Relaxed structures: C2/m Ni3Sn4(100) on I-42d CdSiAs2(110)

2 cells of Ni3Sn4(100) on 1 of CdSiAs2(110), with [01-1] along [1-11]; the film is strained by +5.0% and +3.2% in the plane and −3.4% along its normal. The learned potential PET-MAD placed the film on the substrate, for up to three pairs of terminations. DFT then relaxed up to 6 Å on each side of the interface, with the rest of the substrate held and the rest of the film rigid, and the same atoms of each slab alone.

The interface (22 As, 11 Cd, 12 Ni, 11 Si and 16 Sn atoms), relaxed in r2SCAN+rVV10:
72
Lattice="6.8707 0 0 -1.8043 6.6295 0 0 0 46.08" pbc="T T F"
As 2.677 6.015 6.648
As -0.189 2.437 7.144
Cd 2.218 3.59 7.543
Si 6.366 0.138 7.6
As -0.794 5.722 9.03
Cd 1.731 6.607 9.118
Si 5.933 3.349 9.187
As 3.702 2.596 9.447
As 0.249 2.643 11.137
Cd 0.019 0.017 11.323
Si 2.505 3.314 11.334
As 2.62 5.673 11.464
As 3.515 2.352 13.229
Si 3.435 0 13.397
Cd -0.902 3.315 13.397
As -0.618 5.935 13.566
As 2.818 5.935 15.315
Si 0 0 15.483
Cd 2.533 3.315 15.483
As 0.08 2.352 15.652
As -0.822 5.667 17.401
Cd 3.435 0 17.569
Si -0.902 3.315 17.569
As 3.72 2.62 17.738
As 0.285 2.62 19.487
Cd 0 0 19.655
Si 2.533 3.315 19.655
As 2.613 5.667 19.824
As 3.515 2.352 21.573
Si 3.435 0 21.741
Cd -0.902 3.315 21.741
As -0.618 5.935 21.91
As 2.835 5.924 23.621
Si 0.007 0 23.828
Cd 2.484 3.322 23.834
As 0.049 2.338 24.015
As -0.759 5.598 25.687
Cd 3.431 0.139 25.76
Si 5.891 3.24 25.943
As 3.608 2.74 26.178
As 0.314 2.586 27.852
As 2.95 5.997 27.896
Cd -0.95 6.457 28.154
Si 3.31 3.731 28.335
Ni 1.237 4.464 29.05
Ni 5.62 1.11 29.182
Sn 5.578 3.608 29.849
Sn 3.16 0.333 29.951
Sn 2.45 3.36 31.038
Sn 6.843 0.047 31.09
Ni 4.715 1.691 31.623
Ni 0.343 4.989 31.559
Ni 4.667 4.302 32.233
Ni 2.157 1.002 32.286
Sn -0.008 2.663 32.788
Sn 2.518 5.956 32.777
Sn -0.63 5.745 33.931
Sn 3.708 2.438 33.951
Ni 1.296 1.651 34.706
Ni 3.829 4.966 34.706
Sn 5.772 0.854 35.531
Sn 1.435 4.169 35.531
Sn 2.506 0.725 36.731
Sn 5.039 4.04 36.731
Ni 0.382 2.346 37.1
Ni 2.915 5.66 37.1
Ni 4.699 1.677 37.796
Ni 0.362 4.992 37.796
Sn -0.001 0.016 38.562
Sn 2.533 3.331 38.562
Sn -0.527 3.041 39.455
Sn 2.007 6.356 39.455

The strained slab of C2/m Ni3Sn4(100) alone (12 Ni and 16 Sn atoms), relaxed in r2SCAN+rVV10:
28
Lattice="6.8707 0 0 -1.8043 6.6295 0 0 0 23.04" pbc="T T F"
Ni 5.365 1.186 6.49
Ni 1.032 4.495 6.492
Sn 3.095 0.292 6.985
Sn 5.629 3.611 6.985
Sn 2.594 3.301 7.955
Sn -1.75 6.621 7.96
Ni 4.67 1.714 8.782
Ni 0.328 5.033 8.78
Ni 2.146 1.018 9.324
Ni 4.679 4.332 9.325
Sn 0.037 2.632 9.806
Sn 2.568 5.943 9.806
Sn 3.665 2.482 11.021
Sn -0.674 5.798 11.021
Ni 1.273 1.685 11.778
Ni 3.807 5 11.778
Sn 5.75 0.888 12.602
Sn 1.412 4.203 12.602
Sn 2.484 0.759 13.803
Sn 5.017 4.074 13.803
Ni 0.36 2.379 14.172
Ni 2.893 5.694 14.172
Ni 4.677 1.711 14.867
Ni 0.34 5.026 14.867
Sn 6.848 0.05 15.634
Sn 2.51 3.365 15.634
Sn -0.549 3.075 16.526
Sn 1.984 6.389 16.526

The interface (22 As, 11 Cd, 12 Ni, 11 Si and 16 Sn atoms), relaxed in r2SCAN+rVV10:
72
Lattice="6.8707 0 0 -1.8043 6.6295 0 0 0 46.08" pbc="T T F"
As 2.677 6.015 6.655
As -0.189 2.437 7.15
Cd 2.218 3.59 7.55
Si 6.366 0.138 7.606
As -0.794 5.722 9.036
Cd 1.731 6.607 9.124
Si 5.933 3.349 9.194
As 3.702 2.596 9.454
As 0.249 2.643 11.143
Cd 0.019 0.017 11.33
Si 2.505 3.314 11.34
As 2.62 5.673 11.471
As 3.515 2.352 13.235
Si 3.435 0 13.404
Cd -0.902 3.315 13.404
As -0.618 5.935 13.572
As 2.818 5.935 15.321
Si 0 0 15.49
Cd 2.533 3.315 15.49
As 0.08 2.352 15.658
As -0.822 5.667 17.407
Cd 3.435 0 17.576
Si -0.902 3.315 17.576
As 3.72 2.62 17.744
As 0.285 2.62 19.493
Cd 0 0 19.662
Si 2.533 3.315 19.662
As 2.613 5.667 19.83
As 3.515 2.352 21.579
Si 3.435 0 21.748
Cd -0.902 3.315 21.748
As -0.618 5.935 21.916
As 2.849 5.884 23.601
Si 0.004 0.002 23.847
Cd 2.576 3.27 23.918
As 0.09 2.356 23.971
Cd 3.326 0.136 25.633
As -0.868 5.69 25.816
Si 5.941 3.307 25.868
As 3.712 2.646 26.248
As 0.386 2.582 27.718
As 2.614 5.666 27.785
Si 2.639 3.353 28.349
Cd -1.743 6.516 28.27
Sn 2.914 0.197 29.582
Sn 5.629 3.581 29.629
Ni 3.388 5.133 30.049
Ni 0.835 1.895 30.161
Ni 3.331 2.585 30.359
Ni -0.943 5.876 30.774
Sn 5.493 0.92 31.184
Sn 1.213 4.247 31.29
Sn 4.329 4.452 32.425
Sn 1.812 1.138 32.454
Ni 4.204 1.929 33.148
Ni -0.111 5.23 33.211
Sn -0.25 2.686 33.956
Sn 2.314 6.021 33.963
Sn 2.923 2.91 35.137
Sn -1.415 6.225 35.137
Ni 5.112 1.233 35.641
Ni 0.775 4.548 35.641
Ni 0.736 1.954 36.332
Ni 3.269 5.269 36.332
Sn 2.951 0.261 36.845
Sn 5.484 3.575 36.845
Sn 6.027 0.533 38.084
Sn 1.69 3.848 38.084
Ni 1.632 1.265 38.642
Ni 4.165 4.58 38.642
Sn 3.869 2.179 39.463
Sn -0.469 5.494 39.463

The strained slab of C2/m Ni3Sn4(100) alone (12 Ni and 16 Sn atoms), relaxed in r2SCAN+rVV10:
28
Lattice="6.8707 0 0 -1.8043 6.6295 0 0 0 23.04" pbc="T T F"
Sn 2.516 0.585 6.544
Sn 5.366 3.658 6.707
Ni 3.407 5.154 7.416
Ni 0.582 2.063 7.498
Ni 3.211 2.66 7.943
Ni -1.108 5.999 7.943
Sn 5.272 0.931 8.113
Sn 1.101 4.465 8.114
Sn 1.792 1.139 9.559
Sn 4.344 4.439 9.621
Ni 4.193 1.907 10.264
Ni -0.124 5.25 10.264
Sn -0.256 2.704 11.007
Sn 2.275 6.02 11.029
Sn 2.903 2.917 12.212
Sn -1.435 6.232 12.212
Ni 5.093 1.24 12.715
Ni 0.755 4.555 12.715
Ni 0.716 1.961 13.407
Ni 3.249 5.276 13.407
Sn 2.931 0.268 13.92
Sn 5.464 3.582 13.92
Sn 6.007 0.54 15.159
Sn 1.67 3.855 15.159
Ni 1.612 1.272 15.717
Ni 4.145 4.587 15.717
Sn 3.849 2.186 16.537
Sn -0.488 5.501 16.537

The interface (22 As, 11 Cd, 12 Ni, 11 Si and 16 Sn atoms), relaxed in r2SCAN+rVV10:
72
Lattice="6.8707 0 0 -1.8043 6.6295 0 0 0 48" pbc="T T F"
As 2.677 6.015 7.418
As -0.189 2.437 7.914
Cd 2.218 3.59 8.313
Si 6.366 0.138 8.37
As -0.794 5.722 9.8
Cd 1.731 6.607 9.888
Si 5.933 3.349 9.957
As 3.702 2.596 10.217
As 0.249 2.643 11.907
Cd 0.019 0.017 12.093
Si 2.505 3.314 12.104
As 2.62 5.673 12.234
As 3.515 2.352 13.999
Si 3.435 0 14.167
Cd -0.902 3.315 14.167
As -0.618 5.935 14.336
As 2.818 5.935 16.085
Si 0 0 16.253
Cd 2.533 3.315 16.253
As 0.08 2.352 16.422
As -0.822 5.667 18.171
Cd 3.435 0 18.339
Si -0.902 3.315 18.339
As 3.72 2.62 18.508
As 0.285 2.62 20.257
Cd 0 0 20.425
Si 2.533 3.315 20.425
As 2.613 5.667 20.594
As 3.515 2.352 22.343
Si 3.435 0 22.511
Cd -0.902 3.315 22.511
As -0.618 5.935 22.68
As 2.844 5.892 24.375
Si 0.003 0.003 24.604
Cd 2.568 3.271 24.667
As 0.083 2.356 24.752
Cd 3.396 0.043 26.504
As -0.85 5.688 26.548
Si 5.945 3.317 26.654
As 3.703 2.623 26.987
As 0.337 2.611 28.54
As 2.682 5.682 28.657
Cd -1.682 6.537 28.986
Si 2.664 3.341 29.067
Sn 3.055 0.159 30.552
Sn 5.751 3.582 30.557
Ni 3.363 2.666 31.123
Ni -0.975 5.974 31.45
Sn 0.887 1.939 32.061
Sn 3.426 5.218 32.085
Sn 4.635 1.668 33.159
Sn 0.374 4.963 33.263
Ni 6.761 0.068 33.713
Ni 2.483 3.32 33.673
Ni -0.022 2.629 34.525
Ni 2.505 5.935 34.547
Sn 2.118 0.994 34.926
Sn 4.646 4.292 34.918
Sn 5.811 0.788 36.142
Sn 1.473 4.103 36.142
Ni 3.4 0.003 36.901
Ni 5.933 3.318 36.901
Sn 3.539 2.523 37.632
Sn -0.798 5.838 37.632
Sn 0.227 2.429 39.045
Sn 2.76 5.744 39.045
Ni 2.43 0.747 39.248
Ni 4.964 4.062 39.248
Ni 6.789 0.041 39.786
Ni 2.451 3.356 39.786
Sn 4.468 1.813 40.6
Sn 0.131 5.128 40.6

The strained slab of C2/m Ni3Sn4(100) alone (12 Ni and 16 Sn atoms), relaxed in r2SCAN+rVV10:
28
Lattice="6.8707 0 0 -1.8043 6.6295 0 0 0 23.04" pbc="T T F"
Sn 3.093 0.237 6.611
Sn 5.626 3.552 6.609
Ni 3.368 2.652 7.39
Ni -0.969 5.967 7.39
Sn 0.863 1.941 7.924
Sn 3.396 5.255 7.925
Sn 4.671 1.657 9.204
Sn 0.333 4.971 9.204
Ni 6.771 0.051 9.619
Ni 2.433 3.367 9.619
Ni -0.03 2.623 10.403
Ni 2.502 5.939 10.403
Sn 2.086 1.007 10.846
Sn 4.618 4.321 10.846
Sn 5.803 0.791 12.047
Sn 1.466 4.105 12.047
Ni 3.392 0.005 12.806
Ni 5.926 3.32 12.806
Sn 3.532 2.526 13.536
Sn -0.805 5.84 13.536
Sn 0.22 2.431 14.95
Sn 2.753 5.746 14.95
Ni 2.423 0.749 15.153
Ni 4.956 4.064 15.153
Ni 6.781 0.043 15.691
Ni 2.444 3.358 15.691
Sn 4.461 1.815 16.505
Sn 0.123 5.13 16.505
